Relaxed point defects in Cd4Se3S (Pmn21)

Each is one defect in a periodic cell, named by the atoms that it adds and removes. Nearby atoms may have rearranged, and its site needn't be the most stable one. Unless it was free, the lattice is the bulk crystal's, which may come from another functional.

One interstitial H atom (Cd48HS12Se36, charge +1), loosely relaxed in r2SCAN:
97
Lattice="8.5893 7.4396 -6.9993 -8.5893 7.4396 -6.9993 0 14.8792 6.9993" pbc="T T T"
Cd 0.003 13.606 -10.594
Cd 0.003 21.012 -10.39
Se -2.149 12.398 -9.644
Se 2.154 12.398 -9.644
Se 0.001 16.073 -9.623
Se 0.001 23.533 -9.642
Cd -4.278 8.659 -7.105
Cd 4.284 8.661 -7.104
Cd -4.266 16.118 -7.132
Cd 4.265 16.118 -7.133
Cd 0.002 8.586 -6.997
Cd -6.32 12.298 -7.031
Cd 6.329 12.303 -7.036
Cd -2.075 12.431 -6.995
Cd 2.082 12.431 -6.995
Cd -0.001 16.023 -6.97
Cd 0.001 23.461 -6.968
Cd -2.097 19.838 -6.949
Cd 2.1 19.838 -6.949
Se -2.141 9.913 -6.179
Se 2.145 9.914 -6.178
S 0.002 21.049 -6.152
Se -6.436 9.834 -6.121
Se 6.442 9.838 -6.123
S 0.003 13.62 -6.134
Se -4.264 13.67 -6.124
Se 4.271 13.669 -6.125
Se -2.143 17.328 -6.125
Se 2.143 17.328 -6.125
Se -2.128 24.794 -6.139
Se 2.13 24.795 -6.139
S 0.002 28.496 -6.139
Cd 0.003 6.123 -3.58
Cd 0.002 13.609 -3.587
Cd 0.002 21.049 -3.601
Cd -4.314 6.274 -3.516
Cd 4.319 6.274 -3.515
Cd -6.395 9.858 -3.465
Cd -2.235 9.909 -3.543
Cd 2.237 9.909 -3.542
Cd 6.396 9.858 -3.466
Cd -4.278 13.721 -3.462
Cd 4.283 13.721 -3.463
Cd -2.193 17.324 -3.468
Cd 2.196 17.322 -3.468
Cd -4.28 21.16 -3.461
Cd 4.284 21.161 -3.461
Cd -2.192 24.761 -3.484
Cd 2.197 24.761 -3.483
Cd -6.384 17.343 -3.425
Cd 6.386 17.344 -3.423
Se -2.174 4.951 -2.667
Se 2.18 4.951 -2.664
S -4.283 8.675 -2.663
Se 0.001 8.674 -2.736
S 4.286 8.675 -2.662
Se 0.002 23.521 -2.65
Se -6.389 12.364 -2.604
Se -2.147 12.394 -2.62
Se 2.151 12.394 -2.62
Se 6.394 12.364 -2.605
S -4.292 16.128 -2.641
Se 0.001 16.08 -2.64
S 4.295 16.127 -2.641
Se -2.143 19.836 -2.637
Se 2.148 19.835 -2.638
Se -6.436 19.858 -2.634
Se 6.44 19.859 -2.633
S -4.287 23.57 -2.648
S 4.293 23.571 -2.647
Cd -0.004 9.415 -0.269
Cd -4.302 16.166 -0.092
Cd 4.304 16.163 -0.091
Cd 0.002 1.123 -0.011
Cd -2.155 12.494 0.042
Cd 2.157 12.49 0.041
Cd 0.002 16.011 0.015
Cd -6.499 19.866 0.021
Cd -2.071 19.853 0.016
Cd 2.077 19.854 0.015
Cd 6.502 19.865 0.022
H 0.015 7.06 0.544
S 0.002 13.601 0.849
Se -4.281 21.073 0.841
Se 4.286 21.075 0.841
Se -2.225 9.96 0.895
Se 2.22 9.956 0.893
Se -4.334 13.701 0.882
Se 4.335 13.698 0.882
Se -2.131 17.342 0.851
Se 2.134 17.342 0.852
S 0.003 21.071 0.877
S 0.005 5.799 0.978
Cd 0.002 13.621 3.398
Cd -2.205 17.306 3.497
Cd 2.21 17.307 3.498
Se 0.002 16.095 4.342

One interstitial H atom (Cd48HS12Se36, charge -1), relaxed in r2SCAN:
97
Lattice="8.5893 7.4396 -6.9993 -8.5893 7.4396 -6.9993 0 14.8792 6.9993" pbc="T T T"
Cd 0.045 13.552 -10.626
Cd 0.016 21.085 -10.586
Se 2.171 12.253 -9.75
Se 0.044 16.04 -9.657
Se -0.012 23.581 -9.697
Se -2.145 12.418 -9.647
Cd -4.261 8.699 -7.094
Cd 4.324 8.699 -7.068
Cd 2.11 12.381 -7.115
Cd -4.27 16.133 -7.078
Cd 4.289 16.136 -7.086
Cd -6.471 12.418 -6.973
Cd -2.067 12.414 -6.995
Cd 6.505 12.43 -6.978
Cd 0.043 16.03 -6.995
Cd -2.091 19.843 -6.99
Cd 2.123 19.905 -7.016
Cd 0.031 23.478 -7.037
Cd 0.014 8.59 -6.921
Se -6.435 9.896 -6.154
S 0.049 13.604 -6.196
Se 4.279 13.642 -6.18
S 0 21.066 -6.228
Se -2.119 24.815 -6.189
Se 2.153 24.847 -6.24
S -0.019 28.498 -6.188
Se -2.139 9.918 -6.1
Se 2.166 9.915 -6.12
Se 6.479 9.925 -6.113
Se -4.267 13.654 -6.141
Se -2.106 17.334 -6.14
Se 2.156 17.378 -6.135
H 2.185 22.286 -4.221
Cd 0.442 21.29 -3.699
Cd 0.03 6.195 -3.568
Cd 0.023 13.565 -3.649
Cd 3.902 21.367 -3.646
Cd 2.205 24.48 -3.601
Cd -4.328 6.239 -3.499
Cd 4.31 6.291 -3.473
Cd -2.217 9.849 -3.453
Cd -6.379 9.894 -3.499
Cd 2.232 9.909 -3.471
Cd 6.436 9.853 -3.465
Cd 4.334 13.675 -3.524
Cd -4.252 13.765 -3.475
Cd 2.206 17.21 -3.469
Cd -6.366 17.356 -3.47
Cd -2.146 17.45 -3.466
Cd 6.365 17.433 -3.481
Cd -4.194 21.129 -3.47
Cd -2.253 24.791 -3.534
Se -6.406 12.418 -2.681
Se -2.131 12.381 -2.676
Se 6.47 12.38 -2.655
Se -0.025 16.028 -2.665
S 4.345 16.074 -2.668
S -4.243 16.185 -2.679
Se -6.423 19.89 -2.693
Se -1.941 19.97 -2.735
Se 6.26 19.959 -2.749
Se 2.175 4.949 -2.633
Se -2.135 5.011 -2.633
S -4.313 8.652 -2.643
Se 0.027 8.673 -2.63
S 4.316 8.696 -2.63
Se 2.18 12.414 -2.629
S -4.291 23.552 -2.642
S 4.425 23.661 -2.582
Se 2.183 19.646 -2.51
Se -0.109 23.637 -2.545
Cd 4.32 16.13 -0.116
Cd -4.28 16.152 -0.113
Cd -2.057 19.891 -0.095
Cd 6.48 19.879 -0.12
Cd -0.003 1.153 0.003
Cd 0.027 8.583 0.028
Cd -2.022 12.387 -0.022
Cd 2.123 12.434 0.033
Cd 0.004 16.029 -0.006
Cd -6.485 19.929 -0.039
Cd 2.115 19.834 0.107
Se -4.216 13.645 0.735
Se -2.127 9.888 0.849
S 0.025 13.622 0.85
Se -2.119 17.388 0.828
Se -4.259 21.097 0.83
S 0.021 6.178 0.855
Se 2.164 9.912 0.862
Se 4.323 13.659 0.858
Se 2.16 17.296 0.889
S 0.015 21.058 0.888
Se 4.32 21.101 0.877
Cd -0.074 13.583 3.409
Cd 2.207 17.295 3.539
Cd -2.127 17.391 3.492
Se 0.012 16.077 4.35

One interstitial Li atom (Cd48LiS12Se36, charge +1), relaxed in r2SCAN:
97
Lattice="8.5893 7.4396 -6.9993 -8.5893 7.4396 -6.9993 0 14.8792 6.9993" pbc="T T T"
Cd 0.001 13.612 -10.615
Cd 0.003 21.064 -10.627
Se 0.001 16.097 -9.674
Se -2.165 12.44 -9.647
Se 2.168 12.442 -9.647
Se 0.002 23.512 -9.619
Cd -4.3 8.697 -7.103
Cd 4.302 8.698 -7.103
Cd -4.299 16.147 -7.093
Cd 4.299 16.148 -7.092
Cd -2.177 19.909 -7.055
Cd 2.179 19.912 -7.053
Cd -6.491 12.437 -7.006
Cd -2.101 12.418 -6.994
Cd 2.099 12.418 -6.994
Cd 6.491 12.439 -7.006
Cd -0.003 15.964 -7.05
Cd 0.001 23.435 -6.966
Cd 0 8.617 -6.923
Se -6.449 9.923 -6.163
Se 6.452 9.923 -6.164
Se -4.287 13.679 -6.155
Se 4.286 13.68 -6.157
S 0.002 28.51 -6.162
Se -2.16 9.918 -6.13
Se 2.161 9.918 -6.13
S -0.001 13.608 -6.148
Se -2.089 17.386 -6.105
Se 2.088 17.385 -6.104
S 0.001 20.97 -6.09
Se -2.123 24.779 -6.135
Se 2.125 24.779 -6.136
Li 0.025 18.65 -4.981
Cd 0.004 6.176 -3.612
Cd 0.001 13.625 -3.599
Cd -4.277 6.307 -3.506
Cd 4.28 6.305 -3.508
Cd -6.382 9.878 -3.518
Cd -2.2 9.899 -3.475
Cd 2.203 9.9 -3.474
Cd 6.385 9.877 -3.519
Cd -4.287 13.701 -3.509
Cd 4.29 13.699 -3.51
Cd -6.42 17.343 -3.486
Cd 6.424 17.342 -3.486
Cd -4.28 21.154 -3.473
Cd 4.291 21.155 -3.475
Cd 0.001 21.267 -3.496
Cd -2.244 24.817 -3.485
Cd 2.25 24.818 -3.487
Cd -2.308 17.272 -3.413
Cd 2.311 17.262 -3.408
Se -2.153 4.972 -2.66
Se 2.158 4.969 -2.66
Se 0.001 8.655 -2.659
Se -6.439 12.396 -2.677
Se 6.444 12.396 -2.679
Se 0 16.132 -2.686
Se -2.103 19.833 -2.687
Se 2.108 19.83 -2.694
S -4.296 23.564 -2.656
S 4.302 23.564 -2.656
S -4.299 8.708 -2.635
S 4.301 8.706 -2.636
Se -2.146 12.417 -2.64
Se 2.149 12.418 -2.639
S -4.357 16.097 -2.62
S 4.363 16.094 -2.618
Se -6.429 19.848 -2.643
Se 6.439 19.848 -2.644
Se 0.003 23.681 -2.589
Cd -4.295 16.154 -0.064
Cd 4.299 16.15 -0.061
Cd 0.002 1.158 -0.008
Cd -0.001 8.593 -0.009
Cd -2.074 12.425 0.01
Cd 2.078 12.425 0.011
Cd 0.001 16.038 -0.004
Cd -6.499 19.862 0.013
Cd -2.088 19.874 -0.004
Cd 2.091 19.873 -0.011
Cd 6.503 19.862 0.012
S 0.001 6.191 0.833
S 0.002 13.64 0.846
Se -2.131 17.363 0.84
Se 2.134 17.362 0.837
Se -4.291 21.097 0.834
S 0.002 21.069 0.831
Se 4.293 21.096 0.832
Se -2.142 9.915 0.859
Se 2.141 9.915 0.858
Se -4.263 13.674 0.866
Se 4.268 13.671 0.868
Cd 0.006 13.627 3.4
Cd -2.194 17.335 3.505
Cd 2.203 17.333 3.502
Se 0.004 16.1 4.337

One interstitial Na atom (Cd48NaS12Se36, charge +1), relaxed in r2SCAN:
97
Lattice="8.5893 7.4396 -6.9993 -8.5893 7.4396 -6.9993 0 14.8792 6.9993" pbc="T T T"
Cd -0.007 13.585 -10.598
Cd -0.033 21.06 -10.59
Se -0.01 23.53 -9.656
Se -2.157 12.392 -9.629
Se 2.162 12.407 -9.632
Se -0.013 16.058 -9.629
Cd -4.294 8.678 -7.1
Cd 4.295 8.677 -7.111
Cd -4.295 16.082 -7.066
Cd 0.005 8.557 -6.98
Cd 2.039 12.349 -6.987
Cd 6.543 12.349 -6.988
Cd -6.514 12.407 -6.984
Cd -2.083 12.408 -6.982
Cd 4.293 15.849 -6.982
Cd 0.021 16.022 -6.975
Cd -2.138 19.818 -6.966
Cd -0.026 23.522 -7.001
Cd 1.903 19.962 -6.9
Se 2.195 17.365 -6.193
Se -6.451 9.892 -6.148
Se -2.139 9.892 -6.146
Se 2.141 9.862 -6.121
Se 6.449 9.862 -6.122
Se 4.292 13.457 -6.061
Se -4.298 13.611 -6.128
S 0.001 13.616 -6.129
Se -2.133 17.313 -6.128
S -0.117 21.126 -6.089
Se -2.161 24.803 -6.14
Se 2.146 24.764 -6.136
S 0.001 28.472 -6.147
Cd 0.008 6.147 -3.6
Cd 0.034 13.619 -3.589
Cd -4.293 6.293 -3.468
Cd 4.296 6.265 -3.492
Cd -6.448 9.845 -3.521
Cd -2.136 9.848 -3.518
Cd 2.219 9.854 -3.468
Cd 6.375 9.854 -3.468
Cd -4.295 13.763 -3.497
Cd -6.392 17.331 -3.474
Cd -2.192 17.329 -3.475
Cd 2.211 17.329 -3.512
Cd 6.383 17.33 -3.508
Cd -0.018 21.071 -3.528
Cd -4.289 21.159 -3.48
Cd 4.298 21.155 -3.523
Cd -2.203 24.764 -3.483
Cd 2.209 24.768 -3.479
Cd 4.296 13.686 -3.402
Se 0.016 16.09 -2.657
S 4.296 16.119 -2.67
Se 2.161 19.839 -2.669
Se 6.436 19.84 -2.669
S 4.297 23.552 -2.663
Se -2.159 4.965 -2.634
Se 2.159 4.953 -2.631
Se 0.017 8.619 -2.628
S -4.293 8.727 -2.58
S 4.297 8.659 -2.617
Se -6.442 12.393 -2.607
Se -2.147 12.394 -2.604
Se 2.143 12.366 -2.618
Se 6.45 12.365 -2.618
S -4.293 16.136 -2.636
Se -6.416 19.833 -2.617
Se -2.164 19.832 -2.618
S -4.291 23.562 -2.643
Se 0.004 23.553 -2.629
Na -4.295 11.151 -1.165
Cd -4.292 16.122 -0.086
Cd 4.297 16.136 -0.113
Cd -0.005 1.115 0.019
Cd -0.022 8.585 0.026
Cd 2.146 12.379 0.034
Cd 0.032 16.078 -0.001
Cd -6.481 19.847 0.038
Cd -2.104 19.845 0.036
Cd 2.104 19.864 -0.004
Cd 6.486 19.865 -0.003
Cd -1.902 12.52 0.103
Se -2.197 9.924 0.809
Se -4.294 13.593 0.796
S -0.007 6.176 0.868
Se 2.134 9.874 0.872
S 0.12 13.684 0.91
Se 4.298 13.668 0.863
Se -2.139 17.323 0.863
Se 2.166 17.362 0.86
S 0.001 21.033 0.851
Se -4.292 21.097 0.884
Se 4.295 21.092 0.852
Cd 0.028 13.63 3.471
Cd -2.204 17.327 3.519
Cd 2.209 17.324 3.517
Se 0.002 16.112 4.369

One interstitial Ag atom (AgCd24S6Se18, charge +1), relaxed in r2SCAN:
49
Lattice="0 7.4396 -6.9993 8.5893 0 -6.9993 -8.5893 -7.4396 -6.9993" pbc="T T T"
Cd -0.01 -1.287 -17.616
Cd 2.108 2.371 -17.418
Se -2.166 -2.461 -16.654
Se -0.07 1.184 -16.624
Cd -4.294 1.182 -14.159
Cd 2.039 -2.437 -14.051
Cd 4.294 1.338 -14.102
Cd -0.044 -6.333 -14.013
Cd -2.108 -2.463 -14.011
Cd 0.038 1.118 -13.983
Cd 6.498 4.969 -13.997
Se -2.121 -4.967 -13.151
S -0.019 -1.269 -13.149
Se -4.299 -1.242 -13.148
Se -2.154 2.469 -13.142
Se 2.128 2.477 -13.14
Cd 0.022 -1.296 -10.609
Cd -6.384 -4.989 -10.503
Cd -2.226 -4.977 -10.51
Cd -4.292 -1.153 -10.501
Cd 4.305 -1.038 -10.457
Cd 2.212 2.489 -10.483
Cd 6.42 2.473 -10.487
Cd 4.292 6.278 -10.523
Cd -2.102 2.381 -10.416
S -4.301 -6.194 -9.682
Se -6.435 -2.468 -9.675
Se -2.152 -2.469 -9.672
Se 2.192 -2.494 -9.671
Se -2.173 4.957 -9.674
Se 0.065 1.17 -9.633
S -4.295 1.255 -9.648
S 4.307 1.319 -9.633
Se 2.147 4.988 -9.649
Cd 4.306 1.262 -7.078
Cd -2.038 -2.425 -7.047
Cd 2.115 -2.449 -7.001
Cd 0.023 1.143 -6.975
Cd 2.092 4.971 -7
S 0.023 -1.267 -6.154
Se -4.298 -1.208 -6.175
Se 4.309 -1.228 -6.175
S 0.002 6.164 -6.16
Se -6.44 -4.978 -6.143
Se -2.122 2.456 -6.147
Se 2.151 2.466 -6.149
Ag -4.295 -3.681 -4.896
Cd 0.002 -1.258 -3.605
Se 0.011 1.218 -2.652

One interstitial Ag atom (AgCd24S6Se18, charge -1), relaxed in r2SCAN:
49
Lattice="0 7.4396 -6.9993 8.5893 0 -6.9993 -8.5893 -7.4396 -6.9993" pbc="T T T"
Cd 0.055 -1.181 -17.708
Cd 2.181 2.346 -17.538
Se -2.068 -2.467 -16.739
Se -0.086 1.268 -16.558
Cd -1.877 -2.551 -14.096
Cd -4.324 1.205 -14.076
Cd 6.312 4.892 -14.09
Cd 2.132 -2.28 -14.034
Cd 4.298 1.308 -14.041
Cd 0.048 -6.349 -13.947
Cd -0.053 1.206 -13.933
Se -4.072 -1.353 -13.26
Se -2.085 -5.015 -13.117
S 0.033 -1.192 -13.104
Se -2.205 2.496 -13.116
Se 2.126 2.485 -13.1
Ag -6.419 -0.027 -12.206
Cd -0.007 -1.28 -10.565
Cd -2.236 -4.937 -10.454
Cd -4.344 -1.089 -10.542
Cd 4.227 -1.144 -10.48
Cd -2.186 2.446 -10.471
Cd 6.407 2.438 -10.477
Cd 2.217 2.476 -10.453
Cd 4.328 6.261 -10.474
Cd -6.393 -5.001 -10.437
Se 2.132 -2.539 -9.653
Se -2.195 4.978 -9.732
S -4.299 -6.209 -9.642
Se -6.447 -2.492 -9.646
Se -2.211 -2.415 -9.639
Se 0.022 1.22 -9.637
S -4.249 1.309 -9.564
S 4.298 1.262 -9.62
Se 2.164 4.981 -9.613
Cd 4.322 1.27 -7.065
Cd 2.051 -2.463 -7.003
Cd -2.112 -2.442 -6.985
Cd 0.037 1.149 -6.985
Cd 2.107 5.004 -6.931
S -0.186 6.038 -6.299
Se -6.438 -4.785 -6.239
S -0.013 -1.257 -6.14
Se -4.25 -1.151 -6.117
Se 4.222 -1.223 -6.142
Se -2.108 2.433 -6.119
Se 2.162 2.464 -6.112
Cd 0.011 -1.265 -3.582
Se -0.007 1.199 -2.623

One interstitial N atom (Cd24NS6Se18, charge -3), loosely relaxed in r2SCAN:
49
Lattice="0 7.4396 -6.9993 8.5893 0 -6.9993 -8.5893 -7.4396 -6.9993" pbc="T T T"
Cd -0.043 -1.223 -17.552
Cd 2.266 2.54 -17.581
Se -0.087 1.368 -16.956
Se -2.205 -2.479 -16.547
N 2.482 -0.199 -15.076
Cd 0.648 0.813 -14.393
Cd 2.221 -2.147 -14.126
Cd 4.055 1.011 -14.141
Cd -4.23 1.283 -13.998
Cd 0.042 -6.164 -13.877
Cd 6.551 4.86 -13.93
Cd -2.279 -2.308 -13.844
Se -1.797 2.214 -13.441
Se -2.2 -4.895 -13.14
S -0.119 -1.345 -13.045
Se 2.158 2.611 -12.942
Se -4.407 -1.107 -12.828
Cd -2.024 2.491 -10.846
Cd -6.449 -5.262 -10.598
Cd -2.336 -4.777 -10.455
Cd -0.208 -1.258 -10.55
Cd 6.373 2.449 -10.465
Cd 4.299 6.264 -10.461
Cd 4.328 -1.261 -10.322
Cd 2.211 2.487 -10.346
Se -6.694 -2.818 -9.87
Cd -4.926 -0.791 -9.877
S -4.105 1.66 -9.793
S -4.306 -6.218 -9.618
Se 2.035 -2.407 -9.586
Se -2.448 -2.289 -9.57
Se -0.005 1.234 -9.608
S 4.301 1.216 -9.598
Se -2.073 4.876 -9.56
Se 2.165 5.016 -9.49
Cd 4.308 1.254 -7.072
Cd -1.941 -2.65 -6.969
Cd -0.159 1.133 -6.977
Cd 2.153 -2.437 -6.942
Cd 2.118 5.045 -6.794
Se -6.386 -4.777 -6.259
Se 2.075 2.403 -6.247
S 0.064 -1.247 -6.096
Se 4.378 -1.216 -6.121
Se -2.315 2.371 -6.11
S -0.052 6.242 -6.141
Se -3.953 -1.424 -5.865
Cd -0.01 -1.305 -3.551
Se -0.087 1.141 -2.574

One interstitial N atom (Cd24NS6Se18, charge +3), loosely relaxed in r2SCAN:
49
Lattice="0 7.4396 -6.9993 8.5893 0 -6.9993 -8.5893 -7.4396 -6.9993" pbc="T T T"
Cd -0.015 -0.986 -17.794
Cd 2.228 2.53 -17.477
Se -0.009 1.339 -16.675
Se -2.068 -2.411 -16.555
S -0.035 -2.308 -14.793
Cd -0.008 -6.261 -14.119
Cd -3.001 -2.78 -14.058
Cd -4.3 1.281 -14.089
Cd 4.317 1.372 -14.075
N -0.062 -1.079 -13.985
Cd -0.009 1.238 -14.043
Cd 6.464 4.952 -14.026
Se -2.148 -5.009 -13.14
Se -2.148 2.392 -13.085
Se 2.115 2.386 -13.077
Se -4.567 -1.113 -12.992
Cd -6.413 -4.967 -10.48
Cd -2.243 -4.943 -10.501
Cd 6.388 2.448 -10.464
Cd 4.233 6.41 -10.477
Cd 4.349 -1.084 -10.374
Cd -4.253 -1.014 -10.373
Cd 2.232 2.436 -10.439
Cd -2.199 2.491 -10.436
Cd -0.02 -1.227 -9.828
S -4.311 -6.108 -9.61
Se -6.552 -2.394 -9.572
Se 2.224 -2.447 -9.571
S -4.31 1.349 -9.601
S 4.317 1.31 -9.569
Se -2.112 4.998 -9.648
Se 2.228 4.962 -9.618
Se -2.268 -2.49 -9.52
Se -0.004 1.321 -9.549
Cd -5.644 -2.733 -7.053
Cd 4.254 1.169 -7.041
Cd 1.947 4.949 -7.002
Cd 2.176 -2.542 -6.891
Cd 0.008 1.193 -6.875
Cd -1.967 -2.514 -6.825
S 0.108 -1.254 -6.151
S -0.075 6.241 -6.236
Se -6.49 -4.96 -6.129
Se 4.335 -1.264 -6.071
Se -2.129 2.51 -6.081
Se 2.179 2.496 -6.1
Se -4.062 -1.074 -6.031
Cd 0.067 -1.291 -3.599
Se 0.002 1.224 -2.711

One interstitial N atom (Cd24NS6Se18, charge -2, atomic moments summing to 0.7 μB), loosely relaxed in r2SCAN:
49
Lattice="0 7.4396 -6.9993 8.5893 0 -6.9993 -8.5893 -7.4396 -6.9993" pbc="T T T"
Cd 0.065 -1.35 -17.572
Cd 2.187 2.392 -17.494
Se -2.227 -2.45 -16.781
Se -0.06 1.172 -16.767
Cd 4.38 1.241 -14.229
Cd -2.338 -2.477 -14.145
Cd -0.045 1.098 -14.113
Cd 0.031 -6.2 -13.975
Cd -4.304 1.359 -14.032
Cd 6.475 5.064 -13.996
Cd 2.152 -2.064 -13.416
S -0.321 -1.27 -13.376
Se 2.155 2.353 -13.264
Se -2.197 -4.967 -13.21
Se -4.432 -1.165 -13.158
Se -2.081 2.525 -13.177
N 2.19 -0.756 -11.538
Cd 2.158 1.408 -10.814
Cd 0.151 -1.26 -10.75
Cd 4.196 -1.199 -10.668
Cd -2.251 -5.024 -10.565
Cd -4.297 -1.234 -10.47
Cd -2.172 2.547 -10.506
Cd 6.361 2.451 -10.495
Cd -6.388 -4.833 -10.377
Cd 4.113 6.287 -10.405
Se -2.039 -2.498 -9.85
S -4.253 1.23 -9.781
Se 2.12 4.726 -9.747
Se -2.219 5.049 -9.654
S -4.33 -6.162 -9.605
S 4.386 1.219 -9.581
Se -0.155 1.196 -9.525
Se 2.16 -2.681 -9.403
Se -6.418 -2.389 -9.391
Cd -1.773 -2.481 -7.228
Cd 4.2 1.283 -7.085
Cd 2.019 5.024 -7.148
Cd 0.019 1.201 -6.905
Cd 2.164 -2.496 -6.808
Se -3.868 -1.215 -6.398
Se -2.146 2.549 -6.152
S -0.003 6.241 -6.153
Se -6.454 -4.803 -6.143
S 0.115 -1.213 -6.065
Se 4.309 -1.158 -6.064
Se 2.129 2.568 -6.051
Cd 0.054 -1.287 -3.496
Se 0.015 1.255 -2.645

One interstitial N atom (Cd48NS12Se36, charge -1), relaxed in r2SCAN:
97
Lattice="8.5893 7.4396 -6.9993 -8.5893 7.4396 -6.9993 0 14.8792 6.9993" pbc="T T T"
Cd 0.016 20.967 -10.696
Cd 0.03 13.644 -10.627
Se -2.103 12.377 -9.7
Se 0.027 16.112 -9.667
Se 2.167 12.444 -9.618
Cd -4.2 8.833 -7.16
Cd 0.112 23.178 -7.214
Cd 4.321 8.646 -7.083
Cd 4.309 16.127 -7.12
Cd 0.002 8.548 -7.005
Cd -6.467 12.404 -7.037
Cd 2.117 12.406 -6.964
Cd -2.034 12.452 -7.045
Cd 6.484 12.451 -7.016
Cd 0.015 16.019 -7.016
Cd -4.423 16.188 -7.041
Cd -2.115 19.8 -7.001
Cd 2.125 19.811 -6.994
Se -2 24.659 -6.256
Se -6.423 9.907 -6.176
Se 2.158 9.874 -6.155
Se -4.268 13.644 -6.242
Se -2.15 17.292 -6.206
S -0.043 28.677 -6.156
Se -2.061 9.966 -6.119
Se 6.405 9.962 -6.117
S 0.036 13.629 -6.14
Se 4.302 13.663 -6.134
Se 2.154 17.31 -6.148
S -0.002 20.91 -6.119
Se 1.718 25.424 -5.934
Cd 0.014 6.182 -3.585
Cd 0.03 13.602 -3.581
Cd -4.277 13.696 -3.593
Cd -2.191 17.323 -3.556
Cd 6.309 17.34 -3.562
Cd 0.031 21.054 -3.579
Cd -2.092 24.745 -3.612
Cd -4.296 6.3 -3.492
Cd 4.339 6.275 -3.501
Cd -6.365 9.909 -3.52
Cd 2.211 9.864 -3.496
Cd 6.375 9.859 -3.45
Cd 4.306 13.703 -3.469
Cd 2.188 17.322 -3.488
Cd 4.321 21.116 -3.457
Cd -4.24 21.172 -3.541
Cd 2.322 24.791 -3.473
Cd -2.143 9.87 -3.45
Se 8.449 16.004 -2.856
Se 2.187 4.945 -2.691
Se -2.157 4.959 -2.671
S -4.282 8.709 -2.666
Se -6.409 12.408 -2.659
Se -2.138 12.396 -2.667
Se 6.449 12.375 -2.659
S -4.184 16.049 -2.725
Se 0.001 16.086 -2.659
S 4.267 16.117 -2.661
Se -2.134 19.822 -2.66
Se 0.079 23.528 -2.656
S -4.216 23.6 -2.704
Se 0.041 8.635 -2.574
S 4.291 8.663 -2.618
Se 2.171 12.369 -2.612
Se 2.172 19.826 -2.612
Se 6.47 19.816 -2.623
Se -6.405 19.954 -2.617
S 4.348 23.534 -2.639
Cd -6.421 17.303 -2.512
N -6.469 16.699 -0.272
Cd -4.416 15.98 -0.129
Cd 4.33 16.148 -0.102
Cd -0.055 1.287 -0.021
Cd -2.058 12.398 -0.014
Cd -0.062 16.017 0.003
Cd -2.085 19.803 0.002
Cd 2.139 19.848 0.049
Cd 6.631 19.764 0.038
Cd -6.396 20.313 -0.007
Cd 0.151 8.646 0.123
Cd 2.104 12.286 0.066
S 0.028 6.159 0.766
Se -2.119 9.883 0.793
S 0.023 13.609 0.84
Se 4.294 13.645 0.806
Se -2.269 17.286 0.817
Se 2.128 17.307 0.832
Se 4.383 21.038 0.834
Se -4.263 13.544 0.898
S 0.014 21.024 0.857
Se -4.128 21.274 0.866
Se 2.172 9.91 1.174
Cd -0.005 13.614 3.39
Cd -2.185 17.334 3.463
Cd 2.236 17.305 3.487
Se 0.006 16.11 4.325

One interstitial N atom (Cd48NS12Se36, charge +1, atomic moments summing to 1.3 μB), relaxed in r2SCAN:
97
Lattice="8.5893 7.4396 -6.9993 -8.5893 7.4396 -6.9993 0 14.8792 6.9993" pbc="T T T"
Cd 0.016 13.602 -10.605
Cd -0.004 21.035 -9.987
Se 0.024 16.084 -9.651
Se -2.139 12.417 -9.641
Se 2.173 12.41 -9.642
Se 0.026 23.596 -9.611
Cd 6.033 12.139 -7.161
Cd 4.333 16.14 -7.151
Cd 4.247 8.601 -7.133
Cd -4.329 8.741 -7.087
Cd -6.228 12.468 -7.143
Cd -4.223 16.171 -7.109
Cd 0 8.58 -7.003
Cd -2.057 12.426 -6.992
Cd 2.042 12.423 -6.994
Cd 0.047 16.046 -6.998
Cd 2.154 19.83 -6.912
Cd -2.118 19.861 -6.878
Cd 0.031 23.513 -6.938
Se -2.138 9.915 -6.172
Se 2.145 9.903 -6.182
Se -6.478 10.016 -6.172
S 0.033 21.07 -6.19
S 0.024 28.527 -6.154
Se 6.404 9.782 -6.128
S 0 13.649 -6.141
Se -4.195 13.722 -6.099
Se 4.212 13.685 -6.129
Se -2.083 17.342 -6.113
Se 2.197 17.317 -6.121
Se -2.113 24.816 -6.132
Se 2.189 24.795 -6.129
Cd 0.023 6.202 -3.601
Cd 0.012 13.615 -3.598
Cd 0.018 21.07 -3.631
Cd -4.303 6.297 -3.533
Cd 4.336 6.295 -3.544
Cd 6.398 9.844 -3.466
Cd -6.394 9.888 -3.518
Cd -2.218 9.928 -3.531
Cd 2.243 9.909 -3.542
Cd 4.281 13.724 -3.465
Cd -6.333 17.342 -3.461
Cd -2.171 17.334 -3.467
Cd 2.209 17.329 -3.463
Cd 6.387 17.32 -3.509
Cd 4.308 21.155 -3.478
Cd -2.191 24.782 -3.476
Cd 2.206 24.774 -3.478
Cd -4.25 13.749 -3.449
Cd -4.285 21.174 -3.449
Se -2.155 4.96 -2.708
Se 2.184 4.956 -2.742
S -4.289 8.699 -2.685
Se 0.011 8.701 -2.74
S 4.29 8.677 -2.651
Se 0.019 16.084 -2.65
S 4.315 16.127 -2.651
Se 2.156 19.848 -2.658
Se 6.458 19.831 -2.67
Se -2.125 19.858 -2.665
Se 0.009 23.535 -2.658
S 4.306 23.569 -2.672
Se -6.346 12.371 -2.58
Se -2.127 12.403 -2.619
Se 2.154 12.397 -2.635
S -4.26 16.14 -2.627
Se -6.425 19.855 -2.634
S -4.281 23.585 -2.635
Se 6.351 12.337 -2.546
Cd 0.173 8.772 -0.129
Cd -4.267 16.111 -0.075
Cd 4.335 16.171 -0.103
Cd 0.024 1.166 -0.031
Cd -2.06 12.357 0.036
Cd 2.127 12.472 0.019
Cd -0.005 16.006 0.002
Cd 2.062 19.831 -0.002
Cd -6.486 19.863 0.02
Cd -2.096 19.887 -0.012
Cd 6.547 19.872 -0.018
N 0.597 6.538 0.407
Se -2.061 9.819 0.833
S 0.005 13.609 0.849
Se 2.14 17.323 0.824
Se -2.126 17.368 0.822
Se 4.294 21.029 0.813
Se -4.293 21.129 0.822
S -0.002 21.063 0.85
Se 2.255 9.972 0.885
Se -4.237 13.637 0.867
Se 4.306 13.71 0.888
S -0.437 5.76 1.288
Cd 0.019 13.622 3.395
Cd -2.2 17.314 3.462
Cd 2.223 17.296 3.472
Se 0.006 16.105 4.326
